Relaxed surfaces of CdSeO4 (Cmcm)

Miller indices refer to the conventional cell with roughly a = 5.8 Å, b = 8.9 Å, c = 7.0 Å. A slab's termination, or an adsorbate's site, needn't be the most stable one. Unless it was free, the lattice is the bulk crystal's, which may come from another functional.

A (021) slab (12 Cd, 48 O and 12 Se atoms), relaxed in r2SCAN+rVV10:
72
Lattice="8.7569 0 0 3.6157 10.6572 0 0 0 25.1285" pbc="T T F"
O 3.735 1.94 7.406
O 3.919 8.215 7.754
O 9.411 7.194 7.993
O 10.229 9.795 8.051
O 8.559 4.199 8.192
O 7.62 1.641 8.345
Cd 5.516 1.042 8.406
O 1.376 1.384 8.668
O 6.048 6.63 8.745
Se 2.846 2.051 8.789
Se 9.383 8.58 8.859
Cd 3.569 10.257 8.872
Se 4.677 7.431 8.989
O 7.889 9.254 8.977
Se 7.706 3.144 9.102
O 6.07 3.465 9.127
Cd 10.229 5.461 9.088
O 2.802 3.626 9.316
O 3.599 6.309 9.666
O 3.765 1.221 9.911
O 4.87 8.717 10.074
O 10.152 8.341 10.285
Cd 4.723 4.508 10.54
O 8.382 3.052 10.583
Cd 6.722 9.803 10.845
O 7.984 0.16 10.936
O 9.686 5.643 11.224
O 6.531 5.312 11.71
O 7.534 7.846 11.744
O 5.612 2.573 11.907
O 8.673 10.566 11.903
O 3.317 4.663 12.278
O 5.193 10.364 12.312
Se 12.348 10.64 12.378
Se 1.824 5.257 12.539
Cd 9.645 8.536 12.475
Se 6.648 6.723 12.589
Cd 7.584 3.444 12.653
Se 4.881 1.34 12.75
O 3.279 1.616 12.816
O 5.155 7.318 12.851
O 8.557 1.414 13.225
O 11.617 9.408 13.221
O 9.695 4.134 13.385
O 10.698 6.668 13.419
O 7.544 6.338 13.904
O 5.629 1.164 14.192
Cd 1.75 2.177 14.284
O 8.847 8.929 14.546
Cd 3.749 7.472 14.588
O 7.077 3.64 14.843
O 3.603 3.263 15.055
O 1.092 0.102 15.218
O 4.873 5.671 15.463
O 5.67 8.354 15.813
Cd 7.001 6.519 16.041
O 11.16 8.516 16.002
Se 9.523 8.836 16.027
Se 3.795 4.549 16.14
O 9.34 2.726 16.151
Cd 4.904 1.724 16.256
Se 7.846 3.4 16.269
Se 5.626 9.929 16.34
O 2.425 5.35 16.384
O 7.096 10.596 16.46
Cd 8.097 0.282 16.723
O 9.609 10.339 16.784
O 8.67 7.781 16.937
O 7 2.185 17.077
O 7.819 4.787 17.135
O 4.553 3.765 17.375
O 4.737 10.04 17.722

A (011) slab (8 Cd, 32 O and 8 Se atoms), relaxed in r2SCAN+rVV10 with the first 16 atoms held:
48
Lattice="5.6269 0 0 0 10.9545 0 0 0 25.0679" pbc="T T F"
Se 2.813 8.952 10.538
Cd 0 0 11.178
Cd 2.813 5.477 11.178
Se 2.813 2.003 11.818
O 2.813 9.241 12.142
O 2.813 3.551 12.327
O 1.456 1.272 12.453
O 4.171 1.272 12.453
O 1.357 6.564 12.614
O 4.27 6.564 12.614
O 0 4.285 12.741
O 0 9.55 12.926
Se 0 5.834 13.25
Cd 0 2.359 13.89
Cd 2.813 7.837 13.89
Se 0 9.839 14.53
O 1.346 1.929 7.241
O 4.281 1.929 7.241
O 0 5.077 7.254
O 0 10.574 7.339
Se 0 1.213 7.845
Cd 2.813 3.062 8.437
Cd 0 8.776 8.477
Se 0 5.259 8.844
O 0 6.846 9.347
O 0 1.381 9.483
O 1.366 4.569 9.544
O 4.261 4.569 9.544
O 1.478 9.709 9.901
O 4.149 9.709 9.901
O 2.813 7.409 10.015
O 2.813 1.726 10.22
O 0 6.111 14.848
O 0 0.427 15.053
O 1.335 9.082 15.167
O 4.292 9.082 15.167
O 1.448 3.268 15.524
O 4.179 3.268 15.524
O 2.813 6.455 15.585
O 2.813 0.99 15.721
Se 2.813 2.577 16.224
Cd 0 4.775 16.631
Cd 2.813 10.015 16.591
Se 2.813 6.624 17.223
O 2.813 8.217 17.729
O 2.813 2.759 17.814
O 1.468 5.908 17.827
O 4.159 5.908 17.827
